Relaxed surfaces of Ni2Rh (Cmcm)

Miller indices refer to the conventional cell with roughly a = 3.6 Å, b = 10.8 Å, c = 3.6 Å. A slab's termination, or an adsorbate's site, needn't be the most stable one. Unless it was free, the lattice is the bulk crystal's, which may come from another functional.

A (131) slab (20 Ni and 10 Rh atoms, net moment 27.8 μB), relaxed in r2SCAN:
30
Lattice="5.1112 0 0 -1.2981 6.6603 0 0 0 22.7538" pbc="T T F"
Ni 3.182 0.314 7.244
Rh 1.884 2.521 7.187
Ni 4.441 2.565 7.235
Rh 0.59 4.823 7.24
Ni 0.603 0.343 7.265
Ni 3.166 4.821 7.255
Ni 1.895 1.09 9.274
Rh 4.454 1.067 9.265
Ni 0.615 3.329 9.269
Rh 3.166 3.362 9.299
Ni -0.668 5.52 9.291
Ni 1.874 5.548 9.293
Rh 0.629 1.883 11.398
Ni 3.183 1.859 11.388
Ni -0.653 4.08 11.383
Ni 1.897 4.051 11.371
Rh 0.615 6.248 11.356
Ni 3.172 6.272 11.366
Ni 0.647 0.381 13.48
Rh 3.2 0.404 13.489
Ni 1.912 2.611 13.462
Ni 4.481 2.583 13.461
Ni 0.628 4.802 13.485
Rh 3.19 4.77 13.455
Ni 1.939 1.128 15.489
Ni 4.471 1.157 15.509
Rh 0.654 3.308 15.514
Ni 3.19 3.31 15.499
Ni 1.914 5.566 15.519
Rh -0.64 5.61 15.566

A (010) slab (8 Ni and 4 Rh atoms, net moment 11 μB), relaxed in r2SCAN:
12
Lattice="3.6046 0 0 0 3.6237 0 0 0 23.4015" pbc="T T F"
Rh 1.802 0.906 7.193
Ni 0 2.718 7.327
Ni 0 0.906 8.953
Ni 1.802 2.718 8.976
Ni 1.802 0.906 10.781
Rh 0 2.718 10.758
Rh 0 0.906 12.644
Ni 1.802 2.718 12.621
Ni 1.802 0.906 14.425
Ni 0 2.718 14.449
Ni 0 0.906 16.075
Rh 1.802 2.718 16.208

A (151) slab (28 Ni and 14 Rh atoms, net moment 39.2 μB), relaxed in r2SCAN:
42
Lattice="5.1112 0 0 1.2439 8.3954 0 0 0 25.3806" pbc="T T F"
Rh 1.873 3.392 7.291
Ni 4.431 3.523 7.351
Ni 3.129 5.495 7.792
Ni 5.719 5.507 7.817
Rh 1.849 7.647 8.262
Ni 4.403 7.674 8.316
Rh 4.422 1.452 8.713
Ni 1.897 1.432 8.829
Ni 0.602 3.561 9.4
Ni 3.148 3.585 9.416
Rh 4.425 5.725 9.926
Ni 1.865 5.752 9.958
Rh 3.136 7.937 10.514
Ni 5.699 7.904 10.486
Ni 3.185 1.631 10.974
Ni 0.584 1.661 10.98
Rh 1.877 3.757 11.565
Ni 4.436 3.785 11.575
Ni 3.152 5.953 12.177
Rh 5.707 5.971 12.195
Ni 1.87 8.076 12.683
Ni 4.431 8.099 12.697
Ni 1.905 1.826 13.204
Rh 4.461 1.808 13.186
Ni 0.622 3.995 13.805
Rh 3.18 4.022 13.815
Ni 1.872 6.148 14.407
Ni 4.473 6.118 14.4
Rh 3.165 8.238 14.867
Ni 5.713 8.271 14.894
Ni 3.192 2.027 15.422
Rh 0.632 2.054 15.455
Ni 1.909 4.194 15.965
Ni 4.455 4.219 15.981
Ni 3.16 6.347 16.552
Rh 5.747 6.327 16.668
Ni 0.654 0.105 17.064
Rh 3.208 0.132 17.119
Ni 1.928 2.285 17.589
Ni 4.449 2.272 17.563
Ni 5.737 4.256 18.03
Rh 3.184 4.388 18.089

A (111) slab (20 Ni and 10 Rh atoms, net moment 27.9 μB), relaxed in r2SCAN with the first 10 atoms held:
30
Lattice="5.1112 0 0 1.271 5.5944 0 0 0 25.9539" pbc="T T F"
Rh 5.754 4.227 11.311
Ni 3.198 4.265 11.32
Ni 1.927 2.192 12.146
Ni 4.482 2.235 12.156
Rh 0.656 0.2 12.991
Ni 3.211 0.162 12.982
Rh 3.211 3.643 13.799
Ni 5.767 3.681 13.808
Ni 4.496 1.608 14.634
Ni 1.94 1.651 14.644
Ni 1.899 3.331 7.347
Ni 4.462 3.355 7.361
Rh 0.614 1.355 8.047
Ni 3.191 1.363 8.023
Rh 3.184 4.848 8.793
Ni 5.734 4.884 8.802
Ni 1.902 2.81 9.675
Ni 4.47 2.784 9.678
Ni 0.642 0.735 10.494
Rh 3.199 0.771 10.509
Ni 1.941 5.183 15.486
Rh 4.497 5.21 15.486
Rh 5.786 3.046 16.301
Ni 3.221 3.1 16.313
Ni 1.973 1.006 17.147
Ni 4.507 1.024 17.136
Ni 4.518 4.542 17.96
Rh 1.966 4.613 17.966
Ni 0.674 2.514 18.661
Rh 3.257 2.474 18.703
